Orthorhombic RbLi2H3 from first principles

RbLi2H3 was built from CsNa2H3 (Immm; itself a constructed crystal) by replacing Cs by K, then replacing K by Rb, then replacing Na by Li.

The geometry is from r2SCAN (our DFT code, 500 eV cutoff) under symmetry constraints. Single-point runs followed with the hybrid HSE06 (our DFT code) and RPA@r2SCAN (VASP). Values from PBEsol (VASP) follow a separate relaxation.

Computing times, on virtual CPUs of a shared AMD EPYC server
Method | k-points | One run
r2SCAN (our DFT code) | 10×10×10 | 66 s on 1 CPU
r2SCAN (VASP) | 10×10×10 | not given
PBEsol (VASP) | 10×10×10 | not given
r2SCAN+D4 (our DFT code) | 10×10×10 | 73 s on 1 CPU
HSE06 (our DFT code) | 5×5×5 | 40 s on 1 CPU
RPA@r2SCAN (VASP) | n/a | not given
One run is the wall time to compute the 6-atom cell from scratch, at fixed geometry with those k-points, plus any analysis of its bands, orbitals and charges, which differs between methods. The RPA's time for a cell covers about twenty starts of its program, on the primitive cell and several k-meshes, which count as one run.

The cell's proportions changed by 24% as it relaxed. To within 0.02 Å, the relaxed crystal has the higher symmetry I4/mmm. In a test of crystals so near a higher symmetry, about one in twenty had stopped over 1 meV per atom short of its minimum. The RPA's numerical error is about 5 meV per atom in a crystal with a clear gap and 15 in one without, or at times three times that, so it doesn't resolve smaller differences.

Band gap (eV): r2SCAN gives 3.41, HSE06 gives 3.75, PBEsol gives 2.61
Formation energy (eV/atom): r2SCAN gives −0.370, PBEsol gives −0.328, RPA@r2SCAN gives −0.387
Volume per atom (Å³): r2SCAN gives 13.25, PBEsol gives 12.82
Bulk modulus (GPa): PBEsol gives 25
Harmonic-mean hole mass (m_e): r2SCAN gives 0.52, PBEsol gives 0.44
Shear modulus (GPa): PBEsol gives 18
Highest TO phonon at Γ (cm⁻¹): PBEsol gives 976

In r2SCAN the gap is indirect; the valence edge is mainly H s. The cohesive energies that follow leave out zero-point motion and spin-orbit coupling. Auxiliary-field quantum Monte Carlo (AFQMC, in our DFT code with VASP) gives a cohesive energy of 2.24 ± 0.05 eV/atom at the r2SCAN geometry, while PBEsol gives 2.18, r2SCAN gives 2.19, Hartree-Fock gives 1.56 and the RPA on Hartree-Fock's orbitals gives 2.07.

At 0 K, PBEsol finds no imaginary vibration at the zone centre.

{"space_group": "Immm (No. 71)", "abc_angstrom": [3.962, 3.977, 10.093], "angles": [90, 90, 90], "sites": [["H", "2c", 0, 0, 0.5], ["H", "4j", 0.5, 0, 0.2496], ["Li", "4i", 0, 0, 0.3097], ["Rb", "2a", 0, 0, 0]]}